Relaxed structures: Pnma Co2Si(101) on Pmmn Cu3Sn(021)

3 cells of Co2Si(101) on 2 of Cu3Sn(021), with [10-1] along [100]; the film is strained by +1.1% and −0.1% in the plane and −0.3% along its normal. The learned potential PET-MAD placed the film on the substrate, for up to three pairs of terminations. DFT then relaxed up to 6 Å on each side of the interface, with the rest of the substrate held and the rest of the film rigid, and the same atoms of each slab alone.

The strained slab of Pnma Co2Si(101) alone (72 Co and 36 Si atoms), relaxed in r2SCAN+rVV10:
108
Lattice="8.5639 0 0 0 10.9685 0 0 0 25.6" pbc="T T F"
Si 3.615 1.186 7.227
Si 3.614 4.843 7.227
Si 3.62 8.498 7.227
Co 0.413 1.187 7.367
Co 2.319 3.014 7.374
Co 0.414 4.841 7.366
Co 2.319 6.673 7.373
Co 0.421 8.499 7.365
Co 2.319 10.324 7.373
Co 4.971 3.014 7.608
Co 4.971 6.668 7.607
Co 4.972 10.328 7.607
Si 6.711 1.186 7.916
Si 6.711 4.841 7.916
Si 6.713 8.498 7.916
Si 0.404 3.014 8.657
Si 0.404 6.67 8.658
Si 0.405 10.327 8.659
Co 2.138 1.185 9.05
Co 2.137 4.843 9.05
Co 2.139 8.499 9.051
Co 6.659 3.014 9.339
Co 6.66 6.67 9.338
Co 6.661 10.326 9.338
Co 4.849 1.187 9.351
Co 4.849 4.841 9.351
Co 4.85 8.498 9.35
Si 3.477 3.014 9.471
Si 3.478 6.67 9.471
Si 3.478 10.326 9.471
Co 8.315 1.187 9.857
Co 8.315 4.842 9.857
Co 8.316 8.498 9.856
Co 1.489 3.015 10.696
Co 1.49 6.671 10.698
Co 1.49 10.328 10.698
Si 6.361 1.185 11.061
Si 6.361 4.842 11.061
Si 6.362 8.498 11.061
Co 3.173 1.187 11.221
Co 5.003 3.012 11.203
Co 3.173 4.843 11.221
Co 5.003 6.669 11.202
Co 3.174 8.499 11.222
Co 5.003 10.324 11.202
Co 7.674 3.015 11.545
Co 7.675 6.671 11.545
Co 7.675 10.327 11.545
Si 0.854 1.188 11.868
Si 0.854 4.843 11.868
Si 0.853 8.5 11.868
Si 3.163 3.015 12.605
Si 3.163 6.671 12.605
Si 3.163 10.328 12.605
Co 4.909 1.181 12.942
Co 4.909 4.837 12.942
Co 4.909 8.493 12.942
Co 7.574 1.188 13.273
Co 0.855 3.017 13.253
Co 7.574 4.844 13.273
Co 0.855 6.673 13.253
Co 7.574 8.5 13.273
Co 0.855 10.329 13.253
Si 6.222 3.013 13.414
Si 6.222 6.669 13.414
Si 6.222 10.325 13.414
Co 2.552 1.187 13.791
Co 2.552 4.843 13.791
Co 2.552 8.499 13.791
Co 4.229 3.015 14.618
Co 4.229 6.671 14.618
Co 4.229 10.327 14.618
Si 0.561 1.188 14.993
Si 0.561 4.844 14.993
Si 0.561 8.5 14.993
Co 5.952 1.186 15.107
Co 7.786 3.015 15.122
Co 5.952 4.842 15.107
Co 7.786 6.671 15.122
Co 5.952 8.498 15.107
Co 7.786 10.328 15.122
Co 1.876 3.016 15.47
Co 1.876 6.672 15.47
Co 1.876 10.328 15.47
Si 3.61 1.187 15.84
Si 3.61 4.843 15.84
Si 3.61 8.499 15.84
Si 5.847 3.015 16.411
Si 5.847 6.671 16.411
Si 5.847 10.327 16.411
Co 7.624 1.188 16.895
Co 7.624 4.844 16.895
Co 7.624 8.5 16.895
Co 1.709 1.188 17.133
Co 1.709 4.844 17.133
Co 1.709 8.5 17.133
Co 3.613 3.015 17.165
Co 3.613 6.671 17.165
Co 3.613 10.327 17.165
Si 0.371 3.016 17.314
Si 0.371 6.672 17.314
Si 0.371 10.329 17.314
Co 5.269 1.188 17.565
Co 5.269 4.844 17.565
Co 5.269 8.5 17.565
Co 6.877 3.017 18.315
Co 6.877 6.674 18.315
Co 6.877 10.33 18.315
